Relaxed surfaces of Ta2Ni (I4/mcm)

Miller indices refer to the conventional cell with roughly a = 6.2 Å, c = 4.8 Å. A slab's termination, or an adsorbate's site, needn't be the most stable one. Unless it was free, the lattice is the bulk crystal's, which may come from another functional.

A (110) slab (8 Ni and 16 Ta atoms), relaxed in r2SCAN with the first 12 atoms held:
24
Lattice="4.84 0 0 2.42 4.3769 0 0 0 31.0153" pbc="T T F"
Ta 2.42 0.796 11.827
Ta 2.42 3.581 11.827
Ta 4.84 2.188 13.219
Ni 1.21 0 14.015
Ni 3.63 0 14.015
Ta 2.42 2.188 14.812
Ta 4.84 0.796 16.204
Ta 4.84 3.581 16.204
Ta 2.42 2.188 17.596
Ni 1.21 0 18.392
Ni 3.63 0 18.392
Ta 4.84 2.188 19.188
Ta 4.84 0.827 7.597
Ta 4.84 3.55 7.597
Ta 2.42 2.188 8.628
Ni 1.21 0 9.662
Ni 3.63 0 9.662
Ta 4.84 2.188 10.406
Ta 2.42 0.802 20.589
Ta 2.42 3.575 20.589
Ta 4.84 2.188 21.927
Ni 1.21 0 22.806
Ni 3.63 0 22.806
Ta 2.42 2.188 23.284

A (211) slab (10 Ni and 20 Ta atoms), relaxed in r2SCAN:
30
Lattice="5.0014 0 0 1.4885 7.7152 0 0 0 25.7132" pbc="T T F"
Ni 2.145 6.802 7.518
Ta 4.562 3.375 7.878
Ta 1.869 1.301 8.109
Ta 4.606 6.33 8.13
Ni 4.367 0.874 8.502
Ta 1.993 4.395 8.49
Ni 3.245 2.599 9.862
Ta 2.17 6.805 10.038
Ta 4.59 4.833 10.418
Ta 0.736 2.148 10.51
Ta 3.13 0.182 10.829
Ni 2.091 4.36 11.072
Ni 5.905 6.105 12.255
Ta 3.349 2.563 12.479
Ta 0.752 0.571 12.786
Ta 3.396 5.666 12.927
Ta 0.799 3.674 13.234
Ni 3.244 0.132 13.458
Ni 2.057 1.877 14.641
Ta 6.019 6.055 14.884
Ta 3.411 4.089 15.203
Ta 4.559 1.405 15.296
Ta 3.466 7.148 15.675
Ni 0.902 3.638 15.851
Ta 2.154 1.842 17.223
Ni 4.782 5.363 17.211
Ta 2.279 4.936 17.604
Ta 6.032 7.622 17.583
Ta 4.588 2.862 17.835
Ni 3.492 7.151 18.195

A (101) slab (8 Ni and 16 Ta atoms), relaxed in r2SCAN:
24
Lattice="5.0014 0 0 1.171 4.8624 0 0 0 28.9384" pbc="T T F"
Ta 4.355 4.652 7.65
Ni 0.654 0.43 7.764
Ta 1.881 2.707 8.252
Ta 4.284 2.136 9.365
Ni 5.592 4.4 9.714
Ta 1.9 0.263 10.032
Ta 1.915 2.763 11.265
Ni 4.414 3.49 11.611
Ta 4.51 0.89 11.966
Ta 1.955 0.289 13.164
Ni 3.235 2.558 13.516
Ta 5.737 3.274 13.863
Ta 4.583 0.916 15.075
Ni 2.084 1.632 15.422
Ta 3.364 3.901 15.775
Ta 0.809 3.3 16.972
Ni 0.905 0.7 17.327
Ta 3.404 1.427 17.673
Ta 3.419 3.927 18.906
Ni 5.899 4.653 19.225
Ta 1.034 2.054 19.574
Ta 3.438 1.483 20.687
Ni 4.665 3.76 21.174
Ta 2.135 4.401 21.289

A (332) slab (18 Ni and 36 Ta atoms), relaxed in r2SCAN:
54
Lattice="8.4774 0 0 0 8.7538 0 0 0 25.0099" pbc="T T F"
Ni 7.34 4.435 7.537
Ni 7.34 8.696 7.537
Ta 2.999 5.276 7.714
Ta 0.363 6.565 7.659
Ta 5.929 6.565 7.664
Ta 2.999 7.855 7.714
Ni 5.174 0.07 8.64
Ni 5.174 4.307 8.64
Ta 3.63 2.188 8.722
Ta 0.948 0.755 8.792
Ta 6.614 2.188 8.792
Ta 0.948 3.622 8.792
Ni 3.131 0.018 10.024
Ni 3.131 4.359 10.024
Ta 7.357 5.161 9.996
Ta 1.67 6.565 10.024
Ta 7.357 7.969 9.996
Ta 4.597 6.565 10.054
Ta 5.285 0.8 11.226
Ta 8.051 2.188 11.182
Ta 5.285 3.577 11.226
Ta 2.466 2.188 11.332
Ni 1.037 4.379 11.277
Ni 1.037 8.752 11.277
Ta 6.02 6.565 12.41
Ni 7.441 0.016 12.505
Ni 7.441 4.361 12.505
Ta 3.202 5.168 12.505
Ta 3.202 7.963 12.505
Ta 0.385 6.565 12.6
Ta 3.939 2.188 13.678
Ni 5.368 4.379 13.733
Ni 5.368 8.752 13.733
Ta 1.12 0.8 13.784
Ta 6.831 2.188 13.828
Ta 1.12 3.577 13.784
Ni 3.274 0.018 14.986
Ni 3.274 4.359 14.986
Ta 7.525 5.161 15.014
Ta 1.808 6.565 14.956
Ta 4.735 6.565 14.986
Ta 7.525 7.969 15.014
Ta 5.457 0.755 16.218
Ta 8.268 2.188 16.218
Ta 5.457 3.622 16.218
Ta 2.774 2.188 16.288
Ni 1.231 0.07 16.37
Ni 1.231 4.307 16.37
Ta 3.406 5.276 17.295
Ta 0.476 6.565 17.346
Ta 3.406 7.855 17.295
Ta 6.042 6.565 17.351
Ni 7.542 4.435 17.473
Ni 7.542 8.696 17.473

A (100) slab (10 Ni and 20 Ta atoms), relaxed in r2SCAN:
30
Lattice="4.84 0 0 0 6.1899 0 0 0 29.2487" pbc="T T F"
Ta 0 1.043 7.727
Ta 2.42 5.146 7.727
Ni 1.21 3.095 8.379
Ni 3.63 3.095 8.379
Ta 2.42 0.996 9.424
Ta 0 5.194 9.424
Ta 0 2.089 10.536
Ta 2.42 4.101 10.536
Ni 1.21 0 11.545
Ni 3.63 0 11.545
Ta 2.42 2.114 12.499
Ta 0 4.076 12.499
Ta 0 0.998 13.642
Ta 2.42 5.191 13.642
Ni 1.21 3.095 14.624
Ni 3.63 3.095 14.624
Ta 2.42 0.998 15.606
Ta 0 5.191 15.606
Ta 0 2.114 16.749
Ta 2.42 4.076 16.749
Ni 1.21 0 17.704
Ni 3.63 0 17.704
Ta 2.42 2.089 18.713
Ta 0 4.101 18.713
Ta 0 0.996 19.825
Ta 2.42 5.194 19.825
Ni 1.21 3.095 20.87
Ni 3.63 3.095 20.87
Ta 2.42 1.043 21.522
Ta 0 5.146 21.522

A (001) slab (20 Ni and 40 Ta atoms), relaxed in r2SCAN:
60
Lattice="8.7538 0 0 0 8.7538 0 0 0 27.0001" pbc="T T F"
Ni 0 0 7.509
Ni 4.377 0 7.509
Ta 2.188 0.709 8.748
Ta 6.565 8.045 8.748
Ta 5.163 2.12 8.801
Ta 7.968 2.12 8.801
Ta 2.188 3.513 8.849
Ta 6.565 5.241 8.849
Ta 0.786 6.634 8.801
Ta 3.591 6.634 8.801
Ni 0 4.377 9.749
Ni 4.377 4.377 9.749
Ni 0 0 9.898
Ni 4.377 0 9.898
Ta 6.565 3.598 11.037
Ta 2.188 5.156 11.037
Ta 6.565 0.806 11.127
Ta 0.787 2.199 11.086
Ta 3.589 2.199 11.086
Ta 5.164 6.555 11.086
Ta 7.966 6.555 11.086
Ta 2.188 7.948 11.127
Ni 0 0 12.304
Ni 4.377 0 12.304
Ni 0 4.377 12.255
Ni 4.377 4.377 12.255
Ta 2.188 0.797 13.506
Ta 5.175 2.188 13.5
Ta 7.956 2.188 13.5
Ta 2.188 3.58 13.494
Ta 6.565 5.174 13.494
Ta 0.798 6.565 13.5
Ta 3.579 6.565 13.5
Ta 6.565 7.956 13.506
Ni 0 0 14.745
Ni 4.377 0 14.745
Ni 0 4.377 14.696
Ni 4.377 4.377 14.696
Ta 0.787 2.178 15.914
Ta 3.589 2.178 15.914
Ta 6.565 3.571 15.873
Ta 2.188 5.183 15.873
Ta 5.164 6.575 15.914
Ta 7.966 6.575 15.914
Ta 6.565 0.779 15.963
Ta 2.188 7.975 15.963
Ni 0 4.377 17.102
Ni 4.377 4.377 17.102
Ni 0 0 17.251
Ni 4.377 0 17.251
Ta 2.188 0.864 18.151
Ta 5.163 2.257 18.199
Ta 7.968 2.257 18.199
Ta 0.786 6.497 18.199
Ta 3.591 6.497 18.199
Ta 6.565 7.889 18.151
Ta 2.188 3.668 18.252
Ta 6.565 5.086 18.252
Ni 0 4.377 19.492
Ni 4.377 4.377 19.492

A (321) slab (14 Ni and 28 Ta atoms), relaxed in r2SCAN with the first 15 atoms held:
42
Lattice="5.0014 0 0 -0.8535 11.4582 0 0 0 26.0788" pbc="T T F"
Ta 4.305 0.48 11.201
Ni 2.074 6.565 11.348
Ta 3.404 8.826 11.421
Ta -0.427 6.261 12.084
Ni 0.903 8.522 12.157
Ta 4.527 3.149 12.304
Ta 1.963 4.394 12.819
Ta 1.915 1.283 13.039
Ni -0.268 10.48 12.966
Ta 2.233 10.175 13.702
Ni 4.416 0.979 13.775
Ta 2.185 7.064 13.922
Ta -0.379 8.309 14.437
Ni 3.245 2.936 14.584
Ta 4.575 5.197 14.657
Ta 0.683 2.878 7.69
Ta 3.055 3.951 8.112
Ni 0.958 10.201 8.178
Ta 3.033 1.063 8.285
Ni 0.527 0.663 8.817
Ta 3.406 9.876 8.899
Ta 3.402 6.866 9.191
Ta 0.731 5.01 9.626
Ta 0.852 8.06 9.627
Ni 4.422 2.658 9.789
Ta 1.891 2.379 10.497
Ni 3.238 4.629 10.538
Ta 1.002 10.706 10.666
Ta 0.733 2.634 15.297
Ni 2.078 4.915 15.385
Ta -0.152 10.992 15.534
Ta 3.142 0.8 16.065
Ni 0.925 6.871 16.312
Ta 2.256 9.118 16.256
Ta 3.445 6.534 16.858
Ta 3.325 3.46 17.121
Ni -0.268 8.79 17.068
Ta 0.753 4.599 17.492
Ta 0.703 1.707 17.838
Ni 3.542 10.785 17.867
Ta 1.012 10.664 18.217
Ni 3.182 1.334 18.558

A (312) slab (14 Ni and 28 Ta atoms), relaxed in r2SCAN:
42
Lattice="5.0014 0 0 0.3175 12.1817 0 0 0 25.5533" pbc="T T F"
Ni 0.951 11.307 7.554
Ta 0.869 8.818 8.159
Ta 3.396 10.906 8.19
Ta 1.869 1.304 8.535
Ta 4.545 3.315 8.692
Ni 4.399 0.77 8.867
Ni 2.117 6.83 8.944
Ta 2.003 4.253 9.466
Ta 4.61 6.182 9.46
Ta 3.405 8.874 9.971
Ta 1.013 10.907 9.997
Ni 3.243 2.196 10.508
Ni 0.898 8.281 10.5
Ta 3.466 11.816 10.991
Ta 0.736 1.652 11.062
Ta 4.582 4.287 11.458
Ta 2.172 6.247 11.503
Ni 2.079 3.674 12.027
Ni 4.75 9.763 12.025
Ta 4.61 7.183 12.48
Ta 2.243 9.204 12.578
Ta 1.052 11.815 12.975
Ta 3.368 1.654 13.074
Ni 0.898 5.163 13.527
Ni 3.546 11.256 13.528
Ta 0.805 2.59 14.051
Ta 3.397 4.55 14.095
Ta 2.241 7.184 14.491
Ta 4.83 9.203 14.563
Ni 4.735 6.641 15.045
Ni 2.079 0.556 15.053
Ta 2.282 10.112 15.556
Ta 4.891 12.145 15.582
Ta 3.368 2.654 16.093
Ta 0.974 4.584 16.087
Ni 0.86 2.007 16.609
Ni 3.579 8.067 16.686
Ta 3.434 5.522 16.861
Ta 1.108 7.532 17.018
Ta 2.108 0.019 17.394
Ta 4.9 10.113 17.363
Ni 2.343 9.712 17.999

A (310) slab (12 Ni and 24 Ta atoms), relaxed in r2SCAN:
36
Lattice="4.84 0 0 2.42 9.7871 0 0 0 25.3992" pbc="T T F"
Ta 2.42 9.461 7.644
Ta 2.42 6.305 7.667
Ni 1.198 3.908 7.792
Ni 3.642 3.908 7.792
Ta 2.42 1.592 8.168
Ta 4.84 8.089 8.208
Ta 4.84 5.638 9.398
Ta 4.84 2.318 9.51
Ni 1.212 0.003 9.808
Ni 3.628 0.003 9.808
Ta 2.42 4.186 10.017
Ta 2.42 7.464 10.05
Ta 2.42 1.724 11.387
Ta 4.84 8.174 11.47
Ni 3.629 5.848 11.7
Ni 6.051 5.848 11.7
Ta 4.84 3.557 11.988
Ta 4.84 0.284 12.095
Ta 2.42 7.546 13.304
Ta 2.42 4.273 13.412
Ni 1.209 1.981 13.699
Ni 3.631 1.981 13.699
Ta 4.84 9.442 13.929
Ta 4.84 6.106 14.012
Ta 4.84 0.366 15.349
Ta 4.84 3.644 15.382
Ni 3.632 7.826 15.591
Ni 6.048 7.826 15.591
Ta 2.42 5.512 15.889
Ta 2.42 2.191 16.001
Ta 4.84 6.237 17.231
Ta 4.84 9.527 17.191
Ni 1.222 3.921 17.607
Ni 3.618 3.921 17.607
Ta 4.84 1.525 17.732
Ta 2.42 8.156 17.756

A (112) slab (10 Ni and 20 Ta atoms), relaxed in r2SCAN:
30
Lattice="5.0014 0 0 0 8.7538 0 0 0 24.7188" pbc="T T F"
Ta 1.896 2.188 7.719
Ni 0.61 0.058 8.079
Ni 0.61 4.319 8.079
Ta 3.13 5.167 8.256
Ta 3.13 7.964 8.256
Ta 4.327 2.188 8.908
Ta 0.694 6.565 9.418
Ta 1.928 0.774 10.23
Ta 1.928 3.603 10.23
Ni 4.444 4.395 10.252
Ni 4.444 8.736 10.252
Ta 3.11 6.565 10.892
Ta 4.516 2.188 11.746
Ni 3.245 4.403 12.359
Ta 0.744 5.175 12.359
Ta 0.744 7.956 12.359
Ni 3.245 8.728 12.359
Ta 1.974 2.188 12.972
Ta 3.38 6.565 13.827
Ta 4.561 0.774 14.489
Ta 4.561 3.603 14.489
Ni 2.045 4.395 14.466
Ni 2.045 8.736 14.466
Ta 0.795 6.565 15.301
Ta 2.162 2.188 15.811
Ta 3.36 5.167 16.463
Ta 3.36 7.964 16.463
Ni 0.878 0.058 16.64
Ni 0.878 4.319 16.64
Ta 4.593 2.188 17

A (111) slab (28 Ni and 56 Ta atoms), relaxed in r2SCAN:
84
Lattice="8.7538 0 0 0 13.0512 0 0 0 26.2622" pbc="T T F"
Ta 5.245 1.431 7.712
Ta 7.886 1.431 7.712
Ta 6.565 4.014 8.106
Ni 4.444 5.516 8.269
Ni 8.686 5.516 8.269
Ta 2.188 10.88 8.272
Ni 0.033 12.116 8.264
Ni 4.344 12.116 8.264
Ta 2.188 0.587 8.599
Ta 6.565 6.909 8.631
Ta 0.745 3.249 9.103
Ta 3.632 3.249 9.103
Ta 5.191 9.739 9.178
Ta 7.94 9.739 9.178
Ta 2.188 5.971 9.623
Ta 6.565 12.433 9.57
Ni 0.074 7.435 9.755
Ni 4.303 7.435 9.755
Ni 0.002 0.871 9.926
Ni 4.375 0.871 9.926
Ta 6.565 2.295 10.166
Ta 2.188 8.914 10.174
Ta 5.164 5.066 10.681
Ta 7.967 5.066 10.681
Ta 0.773 11.56 10.696
Ta 3.604 11.56 10.696
Ta 6.565 7.772 11.245
Ta 2.188 1.298 11.328
Ni 4.38 2.702 11.524
Ni 8.751 2.702 11.524
Ni 4.378 9.191 11.519
Ni 8.753 9.191 11.519
Ta 2.188 4.157 11.723
Ta 6.565 10.648 11.719
Ta 5.174 0.33 12.32
Ta 7.957 0.33 12.32
Ta 0.798 6.85 12.287
Ta 3.579 6.85 12.287
Ta 6.565 3.072 12.932
Ta 2.188 9.583 12.96
Ni 0.01 4.498 13.131
Ni 4.367 4.498 13.131
Ni 4.387 11.002 13.131
Ni 8.744 11.002 13.131
Ta 6.565 5.917 13.302
Ta 2.188 12.428 13.33
Ta 0.797 2.119 13.942
Ta 3.58 2.119 13.942
Ta 5.175 8.651 13.975
Ta 7.956 8.651 13.975
Ta 2.188 4.853 14.543
Ta 6.565 11.344 14.54
Ni 0.001 6.309 14.743
Ni 4.376 6.309 14.743
Ni 0.003 12.798 14.738
Ni 4.374 12.798 14.738
Ta 6.565 1.151 14.935
Ta 2.188 7.728 15.017
Ta 5.15 3.94 15.566
Ta 7.98 3.94 15.566
Ta 0.787 10.434 15.582
Ta 3.59 10.434 15.582
Ta 2.188 0.154 16.096
Ta 6.565 6.586 16.088
Ni 4.379 1.578 16.336
Ni 8.752 1.578 16.336
Ni 4.451 8.065 16.507
Ni 8.68 8.065 16.507
Ta 6.565 9.529 16.639
Ta 2.188 3.067 16.692
Ta 0.814 5.761 17.084
Ta 3.563 5.761 17.084
Ta 5.122 12.251 17.16
Ta 8.008 12.251 17.16
Ta 2.188 8.592 17.631
Ta 6.565 1.862 17.663
Ni 4.41 3.384 17.998
Ni 8.721 3.384 17.998
Ta 6.565 4.62 17.99
Ni 0.068 9.984 17.994
Ni 4.309 9.984 17.994
Ta 2.188 11.487 18.156
Ta 0.868 1.018 18.55
Ta 3.509 1.018 18.55

A (301) slab (24 Ni and 48 Ta atoms), relaxed in r2SCAN:
72
Lattice="6.1899 0 0 0 15.7844 0 0 0 26.2881" pbc="T T F"
Ni 6.158 12.406 7.571
Ta 2.01 10.898 8.104
Ta 5.054 3.056 8.154
Ta 1.012 8.379 8.2
Ta 4.152 0.472 8.25
Ni 3.044 6.72 8.435
Ni 6.172 14.648 8.363
Ta 0.933 5.242 8.915
Ta 5.253 10.493 8.897
Ta 4.013 13.171 8.89
Ta 2.181 2.662 8.97
Ni 0.101 1.142 9.296
Ni 3.176 9.027 9.284
Ta 5.244 7.517 9.774
Ta 0.935 12.759 9.849
Ta 2.14 15.424 9.82
Ta 4.012 4.821 9.858
Ni 0.002 3.332 10.336
Ni 3.107 11.228 10.313
Ta 0.978 9.739 10.743
Ta 4.075 1.832 10.769
Ta 2.111 7.06 10.751
Ta 5.219 14.942 10.768
Ni 3.092 13.446 11.247
Ni 6.183 5.551 11.25
Ta 2.11 4.07 11.706
Ta 4.101 9.281 11.738
Ta 5.216 11.963 11.68
Ta 0.999 1.398 11.76
Ni 0.009 7.778 12.184
Ni 3.111 15.67 12.21
Ta 4.079 6.294 12.606
Ta 0.992 14.195 12.618
Ta 2.125 11.53 12.73
Ta 5.22 3.636 12.752
Ni 0.002 10.018 13.13
Ni 3.096 2.126 13.158
Ta 2.125 8.507 13.536
Ta 5.219 0.613 13.558
Ta 0.984 5.849 13.683
Ta 4.087 13.733 13.67
Ni 3.104 4.366 14.104
Ni 0.016 12.258 14.078
Ta 1.006 2.863 14.55
Ta 4.094 10.745 14.528
Ta 2.121 0.18 14.609
Ta 5.205 8.074 14.582
Ni 3.088 6.592 15.038
Ni 6.187 14.481 15.041
Ta 4.073 2.404 15.545
Ta 5.206 5.083 15.537
Ta 0.98 10.312 15.519
Ta 2.124 12.986 15.52
Ni 0.012 0.915 15.975
Ni 3.097 8.812 15.952
Ta 0.917 7.323 16.43
Ta 4.03 15.169 16.439
Ta 2.149 4.626 16.514
Ta 5.235 12.503 16.469
Ni 0.081 3.117 17.004
Ni 3.196 11.001 16.992
Ta 5.275 9.482 17.318
Ta 2.158 1.651 17.391
Ta 4.028 6.901 17.373
Ta 0.918 14.756 17.398
Ni 6.139 5.423 17.854
Ni 3.077 13.28 17.925
Ta 1.057 11.672 18.038
Ta 4.107 3.764 18.088
Ta 1.959 9.087 18.134
Ta 5.105 1.245 18.184
Ni 3.064 15.522 18.717

A (103) slab (28 Ni and 56 Ta atoms), relaxed in r2SCAN:
84
Lattice="6.1899 0 0 0 19.19 0 0 0 25.8283" pbc="T T F"
Ni 0.046 18.274 7.506
Ta 0.995 3.229 7.899
Ta 4.083 12.859 7.882
Ni 0.097 5.697 8.204
Ni 3.187 15.33 8.191
Ta 5.244 1.376 8.268
Ta 2.161 11.032 8.267
Ta 2.069 0.321 8.54
Ta 5.194 9.944 8.571
Ni 0.005 12.278 8.923
Ni 3.093 2.662 8.956
Ta 0.988 8.007 8.998
Ta 4.13 17.609 8.957
Ta 4.132 6.915 9.245
Ta 1.035 16.574 9.193
Ta 2.056 5.057 9.729
Ni 3.103 9.233 9.724
Ta 5.161 14.674 9.708
Ta 5.14 3.983 9.793
Ta 2.05 13.601 9.773
Ni 0.009 18.862 9.832
Ta 4.069 11.66 10.423
Ta 0.961 2.068 10.466
Ni 6.159 6.283 10.588
Ni 3.081 15.902 10.57
Ta 4.06 0.959 10.72
Ta 0.985 10.551 10.669
Ta 5.185 8.638 11.228
Ni 3.096 3.293 11.336
Ni 0.006 12.896 11.307
Ta 2.1 18.239 11.262
Ta 2.099 7.534 11.496
Ta 5.198 17.144 11.522
Ta 4.068 5.613 11.975
Ta 0.983 15.226 11.958
Ni 6.177 0.309 12.15
Ni 3.081 9.898 12.105
Ta 0.98 4.554 12.316
Ta 4.079 14.145 12.289
Ta 2.094 12.245 12.749
Ta 5.185 2.654 12.779
Ni 6.168 6.905 12.914
Ni 3.076 16.5 12.914
Ta 5.185 11.157 13.049
Ta 2.094 1.566 13.08
Ta 0.98 9.257 13.512
Ta 4.079 18.856 13.54
Ni 3.081 3.912 13.723
Ni 6.177 13.502 13.679
Ta 4.068 8.197 13.854
Ta 0.983 17.775 13.87
Ta 2.099 6.277 14.332
Ta 5.198 15.857 14.306
Ni 0.006 0.915 14.521
Ni 3.096 10.518 14.493
Ta 5.185 5.173 14.601
Ta 2.1 14.762 14.567
Ta 4.06 12.851 15.108
Ta 0.985 3.259 15.16
Ni 6.159 7.528 15.24
Ni 3.081 17.099 15.258
Ta 4.069 2.151 15.406
Ta 0.961 11.742 15.362
Ta 5.14 9.828 16.035
Ni 0.009 14.139 15.996
Ta 2.05 0.21 16.055
Ni 3.103 4.578 16.105
Ta 2.056 8.754 16.099
Ta 5.161 18.326 16.12
Ta 4.132 6.896 16.584
Ta 1.035 16.427 16.636
Ta 0.988 5.804 16.83
Ni 0.005 1.533 16.905
Ni 3.093 11.149 16.872
Ta 4.13 15.391 16.871
Ta 5.194 3.867 17.257
Ta 2.069 13.49 17.288
Ta 2.161 2.779 17.562
Ni 0.097 8.113 17.624
Ta 5.244 12.435 17.56
Ni 3.187 17.671 17.637
Ta 4.083 0.951 17.946
Ta 0.995 10.582 17.93
Ni 0.046 14.727 18.323
